Relaxed structures: F-43m InAs(110) on R-3m NaScO2(10-14)

3 cells of InAs(110) on 4 of NaScO2(10-14), with [001] along [1-210]; the film is strained by +3.6% and +0.3% in the plane and −1.7% along its normal. The learned potential PET-MAD placed the film on the substrate, for up to three pairs of terminations. DFT then relaxed up to 6 Å on each side of the interface, with the rest of the substrate held and the rest of the film rigid, and the same atoms of each slab alone.

The strained slab of F-43m InAs(110) alone (33 As and 33 In atoms), relaxed in r2SCAN+rVV10:
66
Lattice="6.31 0 0 0 12.9512 0 0 0 35.84" pbc="T T F"
As 0.222 2.184 7.13
As 0.222 6.502 7.13
As 0.222 10.819 7.13
In 5.239 0.026 7.861
In 5.239 4.344 7.862
In 5.239 8.661 7.862
In 1.645 2.185 9.378
In 1.645 6.502 9.378
In 1.645 10.819 9.378
As 3.193 0.026 9.483
As 3.193 4.343 9.484
As 3.193 8.66 9.484
In 4.823 0.023 11.607
As 0.083 2.181 11.553
In 4.823 4.34 11.608
As 0.083 6.498 11.553
In 4.823 8.657 11.608
As 0.083 10.815 11.553
As 3.208 0.017 13.688
In 1.65 2.176 13.688
As 3.208 4.334 13.688
In 1.65 6.493 13.688
As 3.208 8.652 13.688
In 1.65 10.81 13.688
In 4.805 0.017 15.804
As 0.053 2.176 15.804
In 4.805 4.334 15.804
As 0.053 6.493 15.804
In 4.805 8.651 15.804
As 0.053 10.81 15.804
As 3.208 0.017 17.919
In 1.65 2.176 17.919
As 3.208 4.334 17.919
In 1.65 6.493 17.919
As 3.208 8.652 17.919
In 1.65 10.81 17.919
In 4.805 0.017 20.035
As 0.053 2.176 20.035
In 4.805 4.334 20.035
As 0.053 6.493 20.035
In 4.805 8.651 20.035
As 0.053 10.81 20.035
As 3.208 0.017 22.151
In 1.65 2.176 22.151
As 3.208 4.334 22.151
In 1.65 6.493 22.151
As 3.208 8.652 22.151
In 1.65 10.81 22.151
In 4.823 0.023 24.232
In 4.823 4.34 24.232
In 4.823 8.657 24.232
As 0.083 2.181 24.287
As 0.083 6.498 24.287
As 0.083 10.816 24.287
As 3.193 0.026 26.357
As 3.193 4.343 26.357
As 3.193 8.66 26.357
In 1.644 2.185 26.463
In 1.644 6.502 26.463
In 1.644 10.819 26.463
In 5.239 0.026 27.979
In 5.239 4.343 27.979
In 5.239 8.66 27.979
As 0.222 2.184 28.71
As 0.222 6.501 28.71
As 0.222 10.818 28.71
